Relaxed structures from a DFT study of Al at the coincidence interface of Ir(111) with Ti-terminated TiN(111)

They can include metastable forms and reference structures, such as a clean host or a free molecule. Learned potentials proposed many of the starting structures, and made any amorphous part.

A periodic cell (AlIr95N39Ti52), relaxed in r2SCAN with the first 42 atoms held:
187
Lattice="10.8748 0 0 -5.4374 9.4178 0 5.4374 -3.1393 22.7769" pbc="T T T"
N 8.325 -2.415 18.509
N 11.258 -1.698 18.538
N 14.237 -1.001 18.509
N 6.295 -0.256 18.518
N 9.211 0.513 18.538
N 12.149 1.181 18.538
N 10.056 3.412 18.509
N 2.066 4.091 18.518
N 7.945 5.579 18.518
N -0.002 6.277 18.484
N 4.222 1.892 18.575
N 7.121 2.71 18.575
N 4.963 4.812 18.575
Ti 12.946 -2.128 19.702
Ti 5.066 -1.48 19.694
Ti 7.995 -0.733 19.702
Ti 10.873 -0.001 19.678
Ti 2.955 0.66 19.691
Ti 5.984 1.402 19.691
Ti 8.822 2.229 19.691
Ti 11.678 2.857 19.702
Ti 3.658 3.531 19.691
Ti 6.664 4.481 19.691
Ti 9.62 5.127 19.694
Ti 1.621 5.767 19.694
Ti 4.53 6.526 19.691
Ir 9.544 -0.803 21.832
Ir 12.232 -0.751 21.832
Ir 10.843 1.551 21.832
Ir -0.002 6.277 21.841
Ir 4.015 -0.765 21.875
Ir 6.721 -0.771 21.879
Ir 8.104 1.493 21.891
Ir 2.676 1.65 21.891
Ir 9.526 3.86 21.875
Ir 1.407 3.979 21.879
Ir 8.178 6.206 21.879
Ir 2.766 6.319 21.875
Ir 5.526 6.272 21.891
Ir 5.365 1.597 22.014
Ir 6.806 3.848 22.014
Ir 4.136 3.97 22.014
Ir -0.026 1.557 1.379
Ir 2.699 1.569 1.364
Ir 5.458 1.571 1.371
Ir 8.16 1.556 1.365
Ir -1.413 3.92 1.408
Ir 1.323 3.895 1.404
Ir 4.064 3.902 1.364
Ir 6.778 3.946 1.364
Ir 2.738 6.243 1.405
Ir -2.729 6.326 1.399
Ir -0.004 6.288 1.445
Ir 5.441 6.291 1.369
Ir 1.398 8.613 1.398
Ir 4.094 8.62 1.38
Ir -4.081 8.659 1.379
Ir -1.343 8.67 1.403
Ir 1.351 0.794 3.591
Ir 4.079 0.804 3.597
Ir 6.792 0.787 3.596
Ir 9.503 0.779 3.592
Ir -0.026 3.132 3.6
Ir 2.703 3.142 3.582
Ir 5.432 3.137 3.595
Ir 8.14 3.14 3.588
Ir -1.377 5.498 3.61
Ir 1.357 5.482 3.608
Ir 4.085 5.481 3.599
Ir 6.789 5.495 3.597
Ir 2.73 7.839 3.6
Ir 5.441 7.849 3.591
Ir -2.722 7.872 3.6
Ir 0.004 7.85 3.599
Ir 2.722 0.009 5.816
Ir 5.448 0.017 5.814
Ir 8.161 0.01 5.814
Ir 10.87 0.006 5.82
Ir 1.354 2.347 5.807
Ir 4.081 2.347 5.821
Ir 6.784 2.353 5.834
Ir 9.499 2.36 5.812
Ir -0.015 4.702 5.807
Ir 2.71 4.686 5.805
Ir 5.423 4.702 5.823
Ir 8.133 4.716 5.808
Ir -1.365 7.08 5.798
Ir 1.358 7.064 5.795
Ir 4.072 7.062 5.817
Ir 6.78 7.075 5.814
Ir 4.107 -0.756 8.002
Ir 6.838 -0.788 8
Ir 9.522 -0.798 8.044
Ir 12.246 -0.758 8.046
Ir 2.726 1.574 8.035
Ir 8.15 1.58 8.039
Ir 10.851 1.572 8.045
Ir 1.339 3.888 8.004
Ir 4.069 3.909 8.025
Ir 6.769 3.94 8.025
Ir 9.461 3.943 8.01
Ir 2.715 6.238 8.009
Ir -0.008 6.291 7.967
Ir 5.422 6.261 8.047
Ir 8.126 6.315 8.006
Al 5.46 1.58 8.079
Ir 1.294 5.458 10.169
Ir -1.38 5.573 10.168
Ir 0.06 7.84 10.168
Ir 4.152 0.792 10.304
Ir 6.863 0.751 10.336
Ir -0.094 3.149 10.285
Ir 2.68 3.102 10.303
Ir 8.119 3.206 10.301
Ir 4.022 5.447 10.313
Ir 6.778 5.563 10.324
Ir 2.753 7.774 10.292
Ir -2.675 7.934 10.298
Ir 5.463 7.872 10.339
Ir 1.331 0.808 10.365
Ir 9.518 0.751 10.353
Ir 5.436 3.148 10.364
Ti 4.894 -1.419 12.499
Ti 7.921 -0.664 12.496
Ti 10.875 -0.004 12.507
Ti 2.881 0.722 12.477
Ti 5.797 1.482 12.484
Ti 8.8 2.124 12.484
Ti 0.903 2.884 12.492
Ti 3.811 3.645 12.501
Ti 6.693 4.288 12.498
Ti 9.648 4.935 12.493
Ti 1.78 5.874 12.496
Ti 4.636 6.551 12.485
Ti 7.492 7.183 12.493
N 9.6 -1.185 13.647
N 12.538 -0.517 13.646
N 10.488 1.694 13.646
N 0.473 4.599 13.61
N -1.687 6.701 13.613
N 1.217 7.519 13.608
N 4.579 0.246 13.663
N 7.509 0.997 13.674
N 2.547 2.407 13.671
N 5.436 3.139 13.703
N 8.365 3.834 13.665
N 3.37 5.323 13.673
N 6.255 6.002 13.68
Ti 6.263 -0.233 14.84
Ti 2.102 4.106 14.848
Ti 7.946 5.538 14.846
Ti 0 6.274 14.809
Ti 11.277 -1.699 14.871
Ti 3.33 -0.982 14.855
Ti 9.205 0.497 14.87
Ti 12.14 1.197 14.867
Ti 4.187 1.92 14.858
Ti 7.11 2.662 14.859
Ti 10.053 3.371 14.853
Ti 5.01 4.826 14.864
Ti 2.926 7.018 14.853
N 12.956 -2.189 16.088
N 5.015 -1.455 16.073
N 7.939 -0.713 16.086
N 10.874 -0.002 16.093
N 2.933 0.708 16.098
N 5.858 1.45 16.111
N 8.79 2.183 16.099
N 11.725 2.894 16.086
N 3.765 3.614 16.111
N 6.687 4.345 16.113
N 9.625 5.068 16.075
N 1.67 5.797 16.074
N 4.585 6.519 16.1
Ti 6.685 -1.928 17.325
Ti 9.605 -1.2 17.317
Ti 12.545 -0.501 17.316
Ti 4.61 0.23 17.34
Ti 7.541 0.976 17.331
Ti 10.47 1.694 17.316
Ti 2.51 2.394 17.331
Ti 8.366 3.874 17.342
Ti 0.425 4.587 17.325
Ti 3.332 5.306 17.342
Ti 6.256 6.042 17.332
Ti 9.198 6.749 17.327
Ti 5.435 3.137 17.378

A periodic cell (AlIr95N39Ti52), relaxed in r2SCAN with the first 42 atoms held:
187
Lattice="10.8748 0 0 -5.4374 9.4178 0 5.4374 -3.1393 22.7769" pbc="T T T"
N 8.325 -2.415 18.509
N 11.258 -1.698 18.538
N 14.237 -1.001 18.509
N 6.295 -0.256 18.518
N 9.211 0.513 18.538
N 12.149 1.181 18.538
N 10.056 3.412 18.509
N 2.066 4.091 18.518
N 7.945 5.579 18.518
N -0.002 6.277 18.484
N 4.222 1.892 18.575
N 7.121 2.71 18.575
N 4.963 4.812 18.575
Ti 12.946 -2.128 19.702
Ti 5.066 -1.48 19.694
Ti 7.995 -0.733 19.702
Ti 10.873 -0.001 19.678
Ti 2.955 0.66 19.691
Ti 5.984 1.402 19.691
Ti 8.822 2.229 19.691
Ti 11.678 2.857 19.702
Ti 3.658 3.531 19.691
Ti 6.664 4.481 19.691
Ti 9.62 5.127 19.694
Ti 1.621 5.767 19.694
Ti 4.53 6.526 19.691
Ir 9.544 -0.803 21.832
Ir 12.232 -0.751 21.832
Ir 10.843 1.551 21.832
Ir -0.002 6.277 21.841
Ir 4.015 -0.765 21.875
Ir 6.721 -0.771 21.879
Ir 8.104 1.493 21.891
Ir 2.676 1.65 21.891
Ir 9.526 3.86 21.875
Ir 1.407 3.979 21.879
Ir 8.178 6.206 21.879
Ir 2.766 6.319 21.875
Ir 5.526 6.272 21.891
Ir 5.365 1.597 22.014
Ir 6.806 3.848 22.014
Ir 4.136 3.97 22.014
Ir -0.024 1.554 1.377
Ir 2.701 1.567 1.371
Ir 5.459 1.566 1.364
Ir 8.162 1.552 1.366
Ir -1.398 3.918 1.411
Ir 1.32 3.895 1.397
Ir 4.064 3.899 1.363
Ir 6.776 3.939 1.371
Ir 2.739 6.239 1.405
Ir -2.723 6.329 1.405
Ir 0.001 6.277 1.442
Ir 5.441 6.29 1.368
Ir 1.399 8.611 1.399
Ir 4.096 8.617 1.38
Ir -4.079 8.656 1.378
Ir -1.339 8.667 1.403
Ir 1.355 0.791 3.591
Ir 4.077 0.801 3.598
Ir 6.796 0.781 3.597
Ir 9.51 0.774 3.592
Ir -0.03 3.132 3.588
Ir 2.715 3.13 3.596
Ir 5.443 3.141 3.578
Ir 8.138 3.132 3.597
Ir -1.372 5.495 3.612
Ir 1.363 5.476 3.611
Ir 4.087 5.477 3.599
Ir 6.794 5.495 3.597
Ir 2.734 7.831 3.599
Ir 5.444 7.846 3.592
Ir -2.718 7.859 3.593
Ir 0.006 7.856 3.611
Ir 2.719 0.009 5.82
Ir 5.449 0.009 5.816
Ir 8.171 0.003 5.814
Ir 10.88 0 5.819
Ir 1.357 2.335 5.809
Ir 4.073 2.337 5.829
Ir 6.794 2.362 5.813
Ir 9.512 2.355 5.807
Ir -0.01 4.69 5.799
Ir 2.717 4.674 5.816
Ir 5.429 4.698 5.816
Ir 8.136 4.719 5.817
Ir -1.37 7.076 5.799
Ir 1.368 7.055 5.803
Ir 4.081 7.054 5.819
Ir 6.789 7.075 5.809
Ir 4.122 -0.77 8.006
Ir 6.836 -0.789 8.007
Ir 9.532 -0.81 8.045
Ir 12.24 -0.763 8.041
Ir 5.469 1.57 8.028
Ir 8.147 1.576 8.041
Ir 10.834 1.565 8.038
Ir 1.335 3.881 8
Ir 4.075 3.89 8.024
Ir 6.77 3.928 8.029
Ir 9.48 3.933 8.008
Ir 2.719 6.216 8.016
Ir 0 6.271 7.97
Ir 5.427 6.256 8.043
Ir 8.134 6.321 8.002
Al 2.727 1.544 8.095
Ir 1.302 5.436 10.185
Ir -1.372 5.562 10.164
Ir 0.074 7.809 10.179
Ir 4.174 0.758 10.332
Ir 6.862 0.757 10.319
Ir -0.078 3.133 10.288
Ir 2.681 3.066 10.323
Ir 5.427 3.127 10.341
Ir 8.133 3.198 10.294
Ir 4.022 5.428 10.318
Ir 6.785 5.552 10.301
Ir 2.756 7.763 10.281
Ir -2.669 7.931 10.29
Ir 9.514 0.741 10.353
Ir 1.315 0.792 10.367
Ir 5.461 7.857 10.357
Ti 4.889 -1.405 12.496
Ti 7.918 -0.664 12.494
Ti 10.877 0 12.503
Ti 2.872 0.748 12.477
Ti 5.806 1.473 12.497
Ti 8.794 2.124 12.481
Ti 0.897 2.888 12.506
Ti 3.812 3.651 12.492
Ti 6.687 4.287 12.486
Ti 9.647 4.937 12.49
Ti 1.773 5.885 12.499
Ti 4.631 6.556 12.483
Ti 7.487 7.188 12.491
N 9.598 -1.183 13.646
N 12.535 -0.516 13.647
N 10.483 1.697 13.647
N 0.469 4.604 13.614
N -1.689 6.707 13.608
N 1.212 7.526 13.612
N 4.574 0.255 13.665
N 7.508 0.996 13.677
N 2.542 2.419 13.682
N 5.432 3.14 13.698
N 8.363 3.838 13.661
N 3.366 5.327 13.671
N 6.252 6.003 13.672
Ti 6.263 -0.233 14.848
Ti 2.1 4.112 14.847
Ti 7.942 5.541 14.84
Ti -0.004 6.278 14.808
Ti 11.275 -1.699 14.869
Ti 3.327 -0.975 14.852
Ti 9.2 0.499 14.866
Ti 12.141 1.197 14.867
Ti 4.183 1.927 14.861
Ti 7.11 2.667 14.857
Ti 10.049 3.375 14.856
Ti 5.009 4.828 14.861
Ti 2.923 7.022 14.856
N 12.955 -2.187 16.085
N 5.013 -1.453 16.074
N 7.939 -0.711 16.087
N 10.873 -0.001 16.092
N 2.932 0.71 16.099
N 5.856 1.453 16.111
N 8.789 2.185 16.098
N 11.723 2.896 16.087
N 3.764 3.617 16.112
N 6.685 4.346 16.11
N 9.622 5.07 16.073
N 1.668 5.801 16.075
N 4.584 6.52 16.099
Ti 6.684 -1.927 17.325
Ti 9.605 -1.199 17.316
Ti 12.545 -0.5 17.317
Ti 4.609 0.231 17.342
Ti 7.542 0.977 17.33
Ti 10.47 1.696 17.317
Ti 2.508 2.395 17.331
Ti 8.365 3.876 17.34
Ti 0.425 4.589 17.326
Ti 3.333 5.307 17.341
Ti 6.256 6.043 17.33
Ti 9.197 6.75 17.324
Ti 5.436 3.137 17.377

A periodic cell (AlIr95N39Ti52), relaxed in r2SCAN with the first 42 atoms held:
187
Lattice="10.8748 0 0 -5.4374 9.4178 0 5.4374 -3.1393 22.7769" pbc="T T T"
N 8.325 -2.415 18.509
N 11.258 -1.698 18.538
N 14.237 -1.001 18.509
N 6.295 -0.256 18.518
N 9.211 0.513 18.538
N 12.149 1.181 18.538
N 10.056 3.412 18.509
N 2.066 4.091 18.518
N 7.945 5.579 18.518
N -0.002 6.277 18.484
N 4.222 1.892 18.575
N 7.121 2.71 18.575
N 4.963 4.812 18.575
Ti 12.946 -2.128 19.702
Ti 5.066 -1.48 19.694
Ti 7.995 -0.733 19.702
Ti 10.873 -0.001 19.678
Ti 2.955 0.66 19.691
Ti 5.984 1.402 19.691
Ti 8.822 2.229 19.691
Ti 11.678 2.857 19.702
Ti 3.658 3.531 19.691
Ti 6.664 4.481 19.691
Ti 9.62 5.127 19.694
Ti 1.621 5.767 19.694
Ti 4.53 6.526 19.691
Ir 9.544 -0.803 21.832
Ir 12.232 -0.751 21.832
Ir 10.843 1.551 21.832
Ir -0.002 6.277 21.841
Ir 4.015 -0.765 21.875
Ir 6.721 -0.771 21.879
Ir 8.104 1.493 21.891
Ir 2.676 1.65 21.891
Ir 9.526 3.86 21.875
Ir 1.407 3.979 21.879
Ir 8.178 6.206 21.879
Ir 2.766 6.319 21.875
Ir 5.526 6.272 21.891
Ir 5.365 1.597 22.014
Ir 6.806 3.848 22.014
Ir 4.136 3.97 22.014
Ir -0.024 1.558 1.376
Ir 2.698 1.565 1.373
Ir 5.464 1.566 1.371
Ir 8.163 1.556 1.364
Ir -1.405 3.923 1.404
Ir 1.317 3.898 1.399
Ir 4.066 3.906 1.373
Ir 6.782 3.944 1.366
Ir 2.738 6.241 1.403
Ir -2.724 6.324 1.4
Ir -0.002 6.278 1.441
Ir 5.443 6.291 1.366
Ir 1.399 8.612 1.397
Ir 4.096 8.619 1.382
Ir -4.08 8.656 1.377
Ir -1.34 8.666 1.405
Ir 1.359 0.795 3.581
Ir 4.08 0.798 3.6
Ir 6.793 0.787 3.585
Ir 9.509 0.772 3.588
Ir -0.021 3.128 3.6
Ir 2.713 3.136 3.597
Ir 5.436 3.136 3.594
Ir 8.139 3.132 3.598
Ir -1.372 5.497 3.609
Ir 1.364 5.482 3.609
Ir 4.09 5.471 3.584
Ir 6.792 5.496 3.596
Ir 2.737 7.835 3.6
Ir 5.44 7.847 3.593
Ir -2.722 7.867 3.601
Ir 0.009 7.855 3.61
Ir 2.715 0.004 5.811
Ir 5.46 0.009 5.809
Ir 8.174 0.001 5.81
Ir 10.866 -0.004 5.819
Ir 1.354 2.331 5.81
Ir 4.081 2.344 5.826
Ir 9.511 2.347 5.814
Ir 6.798 2.356 5.812
Ir -0.007 4.698 5.801
Ir 2.722 4.69 5.806
Ir 5.423 4.711 5.817
Ir 8.135 4.719 5.813
Ir -1.366 7.078 5.803
Ir 1.378 7.064 5.803
Ir 4.078 7.067 5.822
Ir 6.774 7.078 5.818
Ir 4.118 -0.759 8.011
Ir 6.846 -0.787 7.998
Ir 12.245 -0.766 8.043
Ir 2.724 1.564 8.043
Ir 5.465 1.575 8.03
Ir 8.146 1.592 8.037
Ir 10.853 1.572 8.038
Ir 1.341 3.888 8.006
Ir 4.077 3.904 8.03
Ir 6.778 3.932 8.03
Ir 9.476 3.938 8.008
Ir 2.715 6.218 8.004
Ir 0.005 6.279 7.968
Ir 5.431 6.26 8.041
Ir 8.131 6.317 8.003
Al 9.535 -0.802 8.1
Ir 1.298 5.444 10.182
Ir -1.369 5.559 10.16
Ir 0.073 7.812 10.176
Ir 6.869 0.748 10.304
Ir 1.317 0.789 10.346
Ir 4.154 0.764 10.302
Ir -0.091 3.144 10.298
Ir 2.67 3.097 10.303
Ir 5.441 3.138 10.338
Ir 8.136 3.201 10.307
Ir 4.036 5.45 10.304
Ir 6.797 5.551 10.308
Ir 2.756 7.758 10.313
Ir -2.663 7.915 10.295
Ir 9.508 0.753 10.356
Ir 5.496 7.85 10.399
Ti 4.888 -1.407 12.493
Ti 7.922 -0.659 12.499
Ti 10.87 -0.011 12.513
Ti 2.876 0.731 12.479
Ti 5.804 1.475 12.486
Ti 8.806 2.123 12.48
Ti 0.901 2.888 12.495
Ti 3.812 3.646 12.488
Ti 6.687 4.287 12.489
Ti 9.642 4.939 12.493
Ti 1.766 5.879 12.503
Ti 4.617 6.554 12.499
Ti 7.479 7.188 12.497
N 12.533 -0.516 13.648
N 10.488 1.696 13.647
N 0.468 4.602 13.612
N -1.69 6.706 13.608
N 1.211 7.524 13.61
N 9.594 -1.184 13.655
N 4.575 0.254 13.665
N 7.509 0.999 13.674
N 2.545 2.413 13.674
N 5.435 3.136 13.697
N 8.363 3.835 13.663
N 3.363 5.321 13.67
N 6.249 6.002 13.675
Ti 6.259 -0.234 14.844
Ti 2.1 4.108 14.845
Ti 7.939 5.539 14.844
Ti -0.007 6.278 14.81
Ti 11.275 -1.699 14.872
Ti 3.328 -0.979 14.852
Ti 9.2 0.499 14.87
Ti 12.142 1.197 14.869
Ti 4.186 1.924 14.858
Ti 7.11 2.665 14.857
Ti 10.052 3.375 14.853
Ti 5.007 4.825 14.861
Ti 2.921 7.02 14.857
N 12.955 -2.187 16.087
N 5.012 -1.454 16.075
N 7.937 -0.712 16.087
N 10.872 -0.001 16.094
N 2.932 0.71 16.098
N 5.856 1.452 16.11
N 8.789 2.185 16.098
N 11.724 2.895 16.087
N 3.764 3.615 16.111
N 6.684 4.345 16.111
N 9.621 5.069 16.074
N 1.666 5.799 16.075
N 4.582 6.518 16.101
Ti 6.683 -1.927 17.325
Ti 9.604 -1.199 17.317
Ti 12.544 -0.501 17.317
Ti 4.608 0.23 17.34
Ti 7.541 0.976 17.331
Ti 10.469 1.695 17.316
Ti 2.509 2.395 17.331
Ti 8.366 3.876 17.34
Ti 0.425 4.588 17.325
Ti 3.332 5.306 17.341
Ti 6.256 6.042 17.331
Ti 9.197 6.75 17.326
Ti 5.436 3.137 17.376

A periodic cell (AlIr95N39Ti52), relaxed in r2SCAN with the first 42 atoms held:
187
Lattice="10.8748 0 0 -5.4374 9.4178 0 5.4374 -3.1393 22.7769" pbc="T T T"
N 8.325 -2.415 18.509
N 11.258 -1.698 18.538
N 14.237 -1.001 18.509
N 6.295 -0.256 18.518
N 9.211 0.513 18.538
N 12.149 1.181 18.538
N 10.056 3.412 18.509
N 2.066 4.091 18.518
N 7.945 5.579 18.518
N -0.002 6.277 18.484
N 4.222 1.892 18.575
N 7.121 2.71 18.575
N 4.963 4.812 18.575
Ti 12.946 -2.128 19.702
Ti 5.066 -1.48 19.694
Ti 7.995 -0.733 19.702
Ti 10.873 -0.001 19.678
Ti 2.955 0.66 19.691
Ti 5.984 1.402 19.691
Ti 8.822 2.229 19.691
Ti 11.678 2.857 19.702
Ti 3.658 3.531 19.691
Ti 6.664 4.481 19.691
Ti 9.62 5.127 19.694
Ti 1.621 5.767 19.694
Ti 4.53 6.526 19.691
Ir 9.544 -0.803 21.832
Ir 12.232 -0.751 21.832
Ir 10.843 1.551 21.832
Ir -0.002 6.277 21.841
Ir 4.015 -0.765 21.875
Ir 6.721 -0.771 21.879
Ir 8.104 1.493 21.891
Ir 2.676 1.65 21.891
Ir 9.526 3.86 21.875
Ir 1.407 3.979 21.879
Ir 8.178 6.206 21.879
Ir 2.766 6.319 21.875
Ir 5.526 6.272 21.891
Ir 5.365 1.597 22.014
Ir 6.806 3.848 22.014
Ir 4.136 3.97 22.014
Ir -0.019 1.556 1.385
Ir 2.702 1.569 1.366
Ir 5.457 1.571 1.364
Ir 8.156 1.553 1.372
Ir -1.405 3.929 1.41
Ir 1.32 3.898 1.4
Ir 4.063 3.901 1.367
Ir 6.778 3.944 1.365
Ir 2.738 6.241 1.406
Ir -2.726 6.324 1.399
Ir -0.001 6.277 1.441
Ir 5.442 6.291 1.368
Ir 1.397 8.611 1.398
Ir 4.095 8.617 1.38
Ir -4.08 8.656 1.377
Ir -1.341 8.669 1.408
Ir 1.345 0.797 3.581
Ir 4.079 0.796 3.601
Ir 6.805 0.788 3.583
Ir 9.508 0.777 3.591
Ir -0.023 3.131 3.6
Ir 2.714 3.134 3.598
Ir 5.434 3.135 3.595
Ir 8.135 3.134 3.6
Ir -1.375 5.487 3.601
Ir 1.359 5.483 3.611
Ir 4.087 5.481 3.597
Ir 6.792 5.497 3.596
Ir 2.729 7.837 3.6
Ir 5.443 7.847 3.592
Ir -2.718 7.871 3.598
Ir 0.001 7.86 3.61
Ir 2.72 -0.002 5.818
Ir 5.44 -0.001 5.832
Ir 8.161 0.008 5.809
Ir 10.875 0.003 5.812
Ir 1.351 2.333 5.809
Ir 4.077 2.337 5.827
Ir 6.795 2.355 5.819
Ir 9.506 2.355 5.819
Ir -0.018 4.702 5.797
Ir 2.711 4.686 5.815
Ir 5.426 4.707 5.823
Ir 8.139 4.724 5.808
Ir -1.366 7.076 5.803
Ir 1.363 7.063 5.802
Ir 4.075 7.063 5.817
Ir 6.786 7.077 5.813
Al 4.102 -0.761 8.021
Ir 6.853 -0.782 7.999
Ir 9.523 -0.803 8.044
Ir 12.226 -0.765 8.036
Ir 2.727 1.572 8.045
Ir 5.456 1.588 8.028
Ir 8.14 1.58 8.044
Ir 10.854 1.566 8.042
Ir 1.333 3.888 8.005
Ir 4.073 3.892 8.036
Ir 6.774 3.938 8.033
Ir 9.47 3.953 8.009
Ir 2.715 6.236 8.009
Ir 0 6.271 7.965
Ir 5.428 6.27 8.046
Ir 8.126 6.312 7.999
Ir 1.302 5.454 10.177
Ir -1.372 5.589 10.176
Ir 0.056 7.839 10.155
Ir 4.149 0.772 10.329
Ir 6.842 0.763 10.309
Ir 9.514 0.754 10.344
Ir 2.668 3.111 10.32
Ir -0.087 3.15 10.287
Ir 8.129 3.213 10.298
Ir 4.027 5.447 10.295
Ir 6.783 5.564 10.316
Ir 2.758 7.769 10.296
Ir -2.653 7.934 10.278
Ir 1.341 0.799 10.35
Ir 5.435 3.15 10.357
Ir 5.465 7.868 10.363
Ti 4.875 -1.399 12.48
Ti 7.92 -0.667 12.495
Ti 10.872 -0.006 12.508
Ti 2.876 0.727 12.495
Ti 5.81 1.479 12.496
Ti 8.801 2.125 12.48
Ti 0.904 2.886 12.495
Ti 3.816 3.649 12.495
Ti 6.692 4.286 12.494
Ti 9.643 4.934 12.492
Ti 1.777 5.873 12.495
Ti 4.632 6.552 12.485
Ti 7.485 7.186 12.474
N 9.596 -1.186 13.646
N 12.532 -0.517 13.646
N 10.486 1.694 13.646
N 0.47 4.601 13.61
N -1.69 6.703 13.606
N 1.209 7.52 13.6
N 4.576 0.254 13.668
N 7.508 0.997 13.675
N 2.547 2.413 13.678
N 5.437 3.138 13.705
N 8.364 3.834 13.665
N 3.369 5.324 13.669
N 6.259 6.006 13.674
Ti 3.33 -0.984 14.849
Ti 6.26 -0.236 14.842
Ti 2.102 4.109 14.846
Ti 7.942 5.539 14.842
Ti -0.002 6.278 14.804
Ti 11.278 -1.698 14.865
Ti 9.201 0.499 14.867
Ti 12.139 1.197 14.871
Ti 4.187 1.924 14.864
Ti 7.113 2.665 14.861
Ti 10.052 3.373 14.853
Ti 5.01 4.826 14.862
Ti 2.927 7.019 14.856
N 12.956 -2.188 16.085
N 5.013 -1.456 16.072
N 7.938 -0.713 16.085
N 10.872 -0.002 16.092
N 2.933 0.708 16.099
N 5.858 1.45 16.111
N 8.791 2.184 16.098
N 11.725 2.895 16.087
N 3.765 3.616 16.113
N 6.687 4.346 16.112
N 9.623 5.07 16.072
N 1.668 5.799 16.073
N 4.585 6.519 16.099
Ti 6.684 -1.928 17.323
Ti 9.605 -1.201 17.316
Ti 12.546 -0.501 17.317
Ti 4.608 0.23 17.34
Ti 7.542 0.974 17.33
Ti 10.468 1.695 17.316
Ti 2.509 2.395 17.332
Ti 8.366 3.876 17.341
Ti 0.425 4.587 17.324
Ti 3.333 5.306 17.341
Ti 6.255 6.042 17.329
Ti 9.198 6.75 17.325
Ti 5.436 3.138 17.378
